Relaxed surfaces of Sc (P63/mmc)

Miller indices refer to the conventional cell with roughly a = 3.3 Å, c = 5.3 Å. A slab's termination, or an adsorbate's site, needn't be the most stable one. Unless it was free, the lattice is the bulk crystal's, which may come from another functional.

A (10-11) slab (Sc12, net moment 8.5 μB), relaxed in r2SCAN:
12
Lattice="3.2873 0 0 1.6437 6.0452 0 0 0 27.8758" pbc="T T F"
Sc 3.287 2.706 7.568
Sc 1.644 5.406 7.92
Sc 1.644 1.266 9.931
Sc 3.287 4.072 10.367
Sc 1.644 5.975 12.465
Sc 1.644 2.738 12.896
Sc 3.287 4.672 14.98
Sc 3.287 1.435 15.411
Sc 1.644 3.338 17.509
Sc 1.644 0.099 17.945
Sc 3.287 2.004 19.955
Sc 1.644 4.705 20.308

A (20-23) slab (Sc20, net moment 10.4 μB), relaxed in r2SCAN:
20
Lattice="3.2873 0 0 1.6437 13.6639 0 0 0 25.0853" pbc="T T F"
Sc 1.644 0.191 7.726
Sc 1.644 3.648 7.72
Sc 3.287 6.343 8.506
Sc 3.287 9.874 8.815
Sc 3.287 1.852 9.83
Sc 1.644 12.356 9.934
Sc 1.644 4.637 10.696
Sc 1.644 7.899 10.809
Sc 3.287 10.479 11.99
Sc 1.644 0.149 12.196
Sc 3.287 2.838 12.889
Sc 3.287 6.172 13.095
Sc 1.644 8.752 14.276
Sc 1.644 12.015 14.389
Sc 1.644 4.295 15.151
Sc 1.644 1.136 15.255
Sc 3.287 6.777 16.27
Sc 3.287 10.308 16.579
Sc 3.287 2.796 17.36
Sc 1.644 13.003 17.366

A (0001) slab (Sc6, net moment 3.3 μB), relaxed in r2SCAN:
6
Lattice="3.2873 0 0 -1.6437 2.8469 0 0 0 28.2323" pbc="T T F"
Sc 1.644 0.949 7.492
Sc 0 1.898 10.103
Sc 1.644 0.949 12.787
Sc 0 1.898 15.446
Sc 1.644 0.949 18.129
Sc 0 1.898 20.74

A (10-10) slab (Sc10, net moment 5.8 μB), relaxed in r2SCAN:
10
Lattice="3.2873 0 0 0 5.3329 0 0 0 27.2365" pbc="T T F"
Sc 1.644 4 7.526
Sc 0 1.333 8.471
Sc 0 4 10.264
Sc 1.644 1.333 11.244
Sc 1.644 4 13.14
Sc 0 1.333 14.097
Sc 0 4 15.992
Sc 1.644 1.333 16.972
Sc 1.644 4 18.765
Sc 0 1.333 19.71

A (10-12) slab (Sc14, net moment 6.6 μB), relaxed in r2SCAN:
14
Lattice="3.2873 0 0 0 7.8012 0 0 0 27.2255" pbc="T T F"
Sc 1.644 0.22 7.673
Sc 1.644 3.46 8.137
Sc 0 5.964 9.482
Sc 0 1.389 10.023
Sc 1.644 3.848 11.301
Sc 1.644 7.07 11.995
Sc 0 1.803 13.324
Sc 0 4.978 13.901
Sc 1.644 7.513 15.231
Sc 1.644 2.933 15.925
Sc 0 5.392 17.202
Sc 0 0.818 17.743
Sc 1.644 3.321 19.089
Sc 1.644 6.561 19.553

A (10-14) slab (Sc18, net moment 11.1 μB), relaxed in r2SCAN:
18
Lattice="3.2873 0 0 0 12.5745 0 0 0 25.364" pbc="T T F"
Sc 0 0.305 7.72
Sc 0 4.188 8.365
Sc 1.644 10.217 8.643
Sc 0 7.365 9.716
Sc 1.644 1.956 9.797
Sc 0 11.939 10.735
Sc 1.644 4.788 11.021
Sc 1.644 9.316 11.736
Sc 0 2.249 12.445
Sc 0 6.798 12.919
Sc 1.644 12.306 13.628
Sc 1.644 4.258 14.343
Sc 0 9.683 14.629
Sc 0 1.682 15.648
Sc 1.644 7.091 15.567
Sc 1.644 11.404 16.721
Sc 0 4.858 17
Sc 0 8.742 17.644

A (30-32) slab (Sc48, net moment 30.9 μB), relaxed in r2SCAN:
48
Lattice="3.2873 0 0 0 33.9635 0 0 0 25.6284" pbc="T T F"
Sc 1.644 0.964 7.596
Sc 0 32.197 7.59
Sc 1.644 9.196 8.404
Sc 0 11.933 8.428
Sc 0 28.944 8.429
Sc 1.644 26.217 8.485
Sc 1.644 5.938 9.247
Sc 0 20.225 9.315
Sc 1.644 22.955 9.294
Sc 0 3.125 9.391
Sc 0 16.945 10.106
Sc 1.644 31.109 10.141
Sc 0 33.949 10.138
Sc 1.644 14.121 10.213
Sc 0 8.108 10.954
Sc 1.644 10.96 10.961
Sc 0 25.128 11.015
Sc 1.644 27.977 11.052
Sc 1.644 19.112 11.833
Sc 0 5.02 11.905
Sc 0 21.986 11.906
Sc 1.644 2.178 11.958
Sc 0 13.157 12.774
Sc 1.644 16.016 12.751
Sc 0 30.157 12.877
Sc 1.644 33.015 12.854
Sc 1.644 7.189 13.723
Sc 0 10.031 13.67
Sc 1.644 24.186 13.723
Sc 0 27.06 13.795
Sc 0 18.196 14.576
Sc 1.644 21.044 14.614
Sc 0 1.25 14.667
Sc 1.644 4.101 14.675
Sc 0 32.052 15.416
Sc 1.644 12.224 15.49
Sc 0 15.064 15.488
Sc 1.644 29.228 15.523
Sc 1.644 9.084 16.238
Sc 0 23.218 16.334
Sc 1.644 25.947 16.313
Sc 0 6.271 16.381
Sc 0 19.955 17.144
Sc 1.644 0.276 17.2
Sc 0 3.013 17.225
Sc 1.644 17.228 17.199
Sc 0 11.245 18.032
Sc 1.644 13.975 18.038

A (30-32) slab (Sc24, net moment 15.7 μB), relaxed in r2SCAN:
24
Lattice="3.2873 0 0 0 16.9817 0 0 0 24.7344" pbc="T T F"
Sc 1.644 0.951 7.571
Sc 0 15.2 7.553
Sc 1.644 9.209 8.441
Sc 0 11.939 8.389
Sc 1.644 5.95 9.256
Sc 0 3.133 9.356
Sc 1.644 14.113 10.099
Sc 0 16.956 10.104
Sc 0 8.122 10.98
Sc 1.644 10.979 11.01
Sc 1.644 2.167 11.921
Sc 0 5.025 11.903
Sc 0 13.163 12.832
Sc 1.644 16.021 12.814
Sc 1.644 7.209 13.724
Sc 0 10.066 13.754
Sc 0 1.232 14.631
Sc 1.644 4.075 14.635
Sc 0 15.054 15.378
Sc 1.644 12.237 15.479
Sc 0 6.249 16.345
Sc 1.644 8.978 16.294
Sc 1.644 0.255 17.163
Sc 0 2.988 17.181

A (31-40) slab (Sc26, net moment 17 μB), relaxed in r2SCAN:
26
Lattice="5.3329 0 0 0 11.8526 0 0 0 24.9014" pbc="T T F"
Sc 1.333 9.831 7.628
Sc 4 7.754 8.194
Sc 1.333 1.124 8.253
Sc 4 11.177 8.746
Sc 1.333 4.861 8.976
Sc 4 2.725 9.496
Sc 1.333 7.748 10.002
Sc 4 5.892 10.537
Sc 1.333 10.9 10.578
Sc 1.333 2.377 11.216
Sc 4 9.042 11.172
Sc 4 0.481 11.788
Sc 1.333 5.506 12.225
Sc 4 3.611 12.676
Sc 1.333 8.636 13.113
Sc 1.333 0.076 13.729
Sc 4 6.741 13.685
Sc 4 10.07 14.323
Sc 1.333 3.226 14.365
Sc 4 1.37 14.9
Sc 1.333 6.393 15.406
Sc 4 4.256 15.925
Sc 1.333 9.793 16.156
Sc 4 7.993 16.648
Sc 1.333 1.364 16.708
Sc 4 11.139 17.273

A (11-20) slab (Sc14, net moment 9.8 μB), relaxed in r2SCAN:
14
Lattice="5.3329 0 0 0 5.6938 0 0 0 24.7619" pbc="T T F"
Sc 1.333 1.719 7.503
Sc 4 3.975 7.503
Sc 4 0.995 9.136
Sc 1.333 4.698 9.136
Sc 1.333 1.872 10.705
Sc 4 3.822 10.705
Sc 4 0.967 12.381
Sc 1.333 4.727 12.381
Sc 1.333 1.872 14.057
Sc 4 3.822 14.057
Sc 4 0.995 15.626
Sc 1.333 4.698 15.626
Sc 1.333 1.719 17.259
Sc 4 3.975 17.259

A (30-31) slab (Sc22, net moment 10.4 μB), relaxed in r2SCAN:
22
Lattice="3.2873 0 0 1.6437 16.2501 0 0 0 24.71" pbc="T T F"
Sc 1.644 1.245 7.551
Sc 1.644 14.788 7.945
Sc 1.644 6.372 8.507
Sc 3.287 3.629 8.989
Sc 1.644 11.642 9.273
Sc 3.287 8.803 9.887
Sc 3.287 0.673 10.233
Sc 3.287 14.073 10.617
Sc 3.287 5.919 11.228
Sc 1.644 3.118 11.682
Sc 3.287 11.15 12.039
Sc 1.644 8.355 12.671
Sc 1.644 0.137 13.028
Sc 1.644 13.586 13.482
Sc 1.644 5.432 14.093
Sc 3.287 2.582 14.477
Sc 1.644 10.702 14.823
Sc 3.287 7.863 15.437
Sc 1.644 15.876 15.721
Sc 3.287 13.133 16.203
Sc 3.287 4.718 16.765
Sc 1.644 2.011 17.159

A (20-25) slab (Sc26, net moment 13.4 μB), relaxed in r2SCAN:
26
Lattice="3.2873 0 0 1.6437 17.7871 0 0 0 25.2849" pbc="T T F"
Sc 3.287 17.628 7.642
Sc 3.287 13.452 7.726
Sc 1.644 7.599 8.436
Sc 1.644 3.261 8.506
Sc 1.644 10.961 9.208
Sc 1.644 15.584 9.358
Sc 3.287 0.912 10.091
Sc 3.287 5.529 10.17
Sc 3.287 13.224 10.849
Sc 3.287 8.604 10.936
Sc 1.644 3.209 11.719
Sc 3.287 16.394 11.927
Sc 1.644 10.956 12.503
Sc 1.644 6.392 12.782
Sc 3.287 0.954 13.357
Sc 1.644 14.139 13.566
Sc 3.287 8.744 14.349
Sc 3.287 4.124 14.435
Sc 3.287 11.819 15.115
Sc 3.287 16.436 15.193
Sc 1.644 1.763 15.927
Sc 1.644 6.387 16.077
Sc 1.644 9.749 16.849
Sc 1.644 14.087 16.779
Sc 3.287 3.896 17.559
Sc 1.644 17.506 17.643
